Relaxed structures: Pm-3m TaIr3(100) on Fm-3m YSe(100)

1 cell of TaIr3(100) on 1 of YSe(100), with [001] along [011]; the film is strained by +4.5% and +4.5% in the plane and −2.9% along its normal. The learned potential PET-MAD placed the film on the substrate, for up to three pairs of terminations. DFT then relaxed up to 6 Å on each side of the interface, with the rest of the substrate held and the rest of the film rigid, and the same atoms of each slab alone.

The interface (9 Ir, 5 Se, 3 Ta and 5 Y atoms), relaxed in r2SCAN+rVV10:
22
Lattice="4.0599 0 0 0 4.0599 0 0 0 38.4" pbc="T T F"
Se 2.03 2.028 7.339
Y 0 4.057 7.736
Y 2.03 2.024 10.313
Se 4.059 4.055 10.458
Y 0 0 13.25
Se 2.03 2.03 13.25
Y 2.03 2.029 16.05
Se 0 4.059 16.211
Se 2.03 2.028 18.928
Y 4.059 4.058 19.348
Ta 2.031 2.027 21.798
Ir 0.002 4.056 21.916
Ir 0.001 2.026 23.636
Ir 2.031 4.056 23.636
Ta 2.031 2.027 25.577
Ir 0.002 4.056 25.554
Ir 0.001 2.027 27.38
Ir 2.032 4.056 27.381
Ir 0 4.053 29.317
Ta 2.032 2.028 29.374
Ir 0.004 2.022 31.048
Ir 2.033 4.058 31.049

The strained slab of Pm-3m TaIr3(100) alone (9 Ir and 3 Ta atoms), relaxed in r2SCAN+rVV10:
12
Lattice="4.0599 0 0 0 4.0599 0 0 0 22.4" pbc="T T F"
Ir 0.004 4.053 6.647
Ta 2.029 2.029 6.707
Ir 0.001 2.024 8.41
Ir 2.032 4.056 8.411
Ir 0.002 4.055 10.341
Ta 2.031 2.026 10.389
Ir 0.001 2.026 12.164
Ir 2.032 4.055 12.165
Ir 0.001 4.052 14.101
Ta 2.032 2.027 14.158
Ir 0.004 2.021 15.832
Ir 2.033 4.057 15.833

The interface (9 Ir, 5 Se, 3 Ta and 5 Y atoms), relaxed in r2SCAN+rVV10:
22
Lattice="4.0599 0 0 0 4.0599 0 0 0 38.4" pbc="T T F"
Se 2.03 2.028 7.19
Y 0 4.057 7.587
Y 2.03 2.024 10.164
Se 4.059 4.055 10.309
Y 0 0 13.101
Se 2.03 2.03 13.101
Se 4.057 0.003 16.021
Y 2.027 2.032 15.984
Se 2.019 2.038 18.766
Y 4.048 0.008 19.705
Ir 2.006 0.02 21.884
Ir 4.034 2.048 21.884
Ta 2.002 2.051 23.545
Ir 4.037 0.018 23.639
Ir 2.006 0.018 25.559
Ir 4.035 2.049 25.559
Ta 2.002 2.049 27.34
Ir 4.036 0.019 27.407
Ir 2.01 0.016 29.332
Ir 4.037 2.049 29.331
Ir 4.043 0.013 31.136
Ta 2.006 2.05 31.068

The strained slab of Pm-3m TaIr3(100) alone (9 Ir and 3 Ta atoms), relaxed in r2SCAN+rVV10:
12
Lattice="4.0599 0 0 0 4.0599 0 0 0 22.4" pbc="T T F"
Ir 1.999 0.022 6.628
Ir 4.029 2.052 6.628
Ta 1.999 2.053 8.242
Ir 4.029 0.022 8.333
Ir 2 0.022 10.279
Ir 4.029 2.052 10.279
Ta 1.996 2.052 12.037
Ir 4.03 0.022 12.104
Ir 2.005 0.019 14.029
Ir 4.032 2.052 14.028
Ir 4.037 0.017 15.832
Ta 2 2.053 15.765
